Relaxed crystal structures

Ba3InO (Pm-3m), relaxed in r2SCAN:
{"group": "Pm-3m", "cell": {"a": 5.512}, "sites": [["Ba", "3c", 0, 0.5, 0.5], ["In", "1a", 0, 0, 0], ["O", "1b", 0.5, 0.5, 0.5]]}

Ba2O (P-3m1), relaxed in r2SCAN:
{"group": "P-3m1", "cell": {"a": 3.969, "c": 7.214}, "sites": [["Ba", "2d", "1/3", "2/3", 0.2091], ["O", "1a", 0, 0, 0]]}

Ba2O (Ibam), relaxed in r2SCAN:
{"group": "Ibam", "cell": {"a": 6.891, "b": 13.206, "c": 6.548}, "sites": [["Ba", "8j", 0.1966, 0.1, 0], ["O", "4a", 0, 0, 0.25]]}

La7In3O2 (Cmmm), relaxed in r2SCAN:
{"group": "Cmmm", "cell": {"a": 5.131, "b": 25.58, "c": 4.964}, "sites": [["La", "2a", 0, 0, 0], ["In", "2c", 0.5, 0, 0.5], ["O", "4i", 0, 0.1011, 0], ["La", "4i", 0, 0.3965, 0], ["La", "4j", 0, 0.0957, 0.5], ["La", "4i", 0, 0.2026, 0], ["In", "4j", 0, 0.3044, 0.5]]}

Y7In3O2 (Cmmm), relaxed in r2SCAN:
{"group": "Cmmm", "cell": {"a": 4.816, "b": 24.413, "c": 4.647}, "sites": [["Y", "2a", 0, 0, 0], ["In", "2c", 0.5, 0, 0.5], ["O", "4i", 0, 0.0987, 0], ["Y", "4i", 0, 0.3976, 0], ["Y", "4j", 0, 0.096, 0.5], ["Y", "4i", 0, 0.2007, 0], ["In", "4j", 0, 0.3066, 0.5]]}

Pr7In3O2 (Cmmm), relaxed in r2SCAN:
{"group": "Cmmm", "cell": {"a": 5.058, "b": 25.321, "c": 4.908}, "sites": [["Pr", "2a", 0, 0, 0], ["In", "2c", 0.5, 0, 0.5], ["O", "4i", 0, 0.1005, 0], ["Pr", "4i", 0, 0.3963, 0], ["Pr", "4j", 0, 0.0956, 0.5], ["Pr", "4i", 0, 0.2019, 0], ["In", "4j", 0, 0.305, 0.5]]}

Ba3AlO (Imma), relaxed in SCAN:
{"group": "Imma", "cell": {"a": 7.792, "b": 10.729, "c": 7.773}, "sites": [["Ba", "4e", 0, 0.25, 0.0516], ["Ba", "8g", 0.25, 0.5265, 0.25], ["Al", "4e", 0, 0.25, 0.5033], ["O", "4a", 0, 0, 0]]}
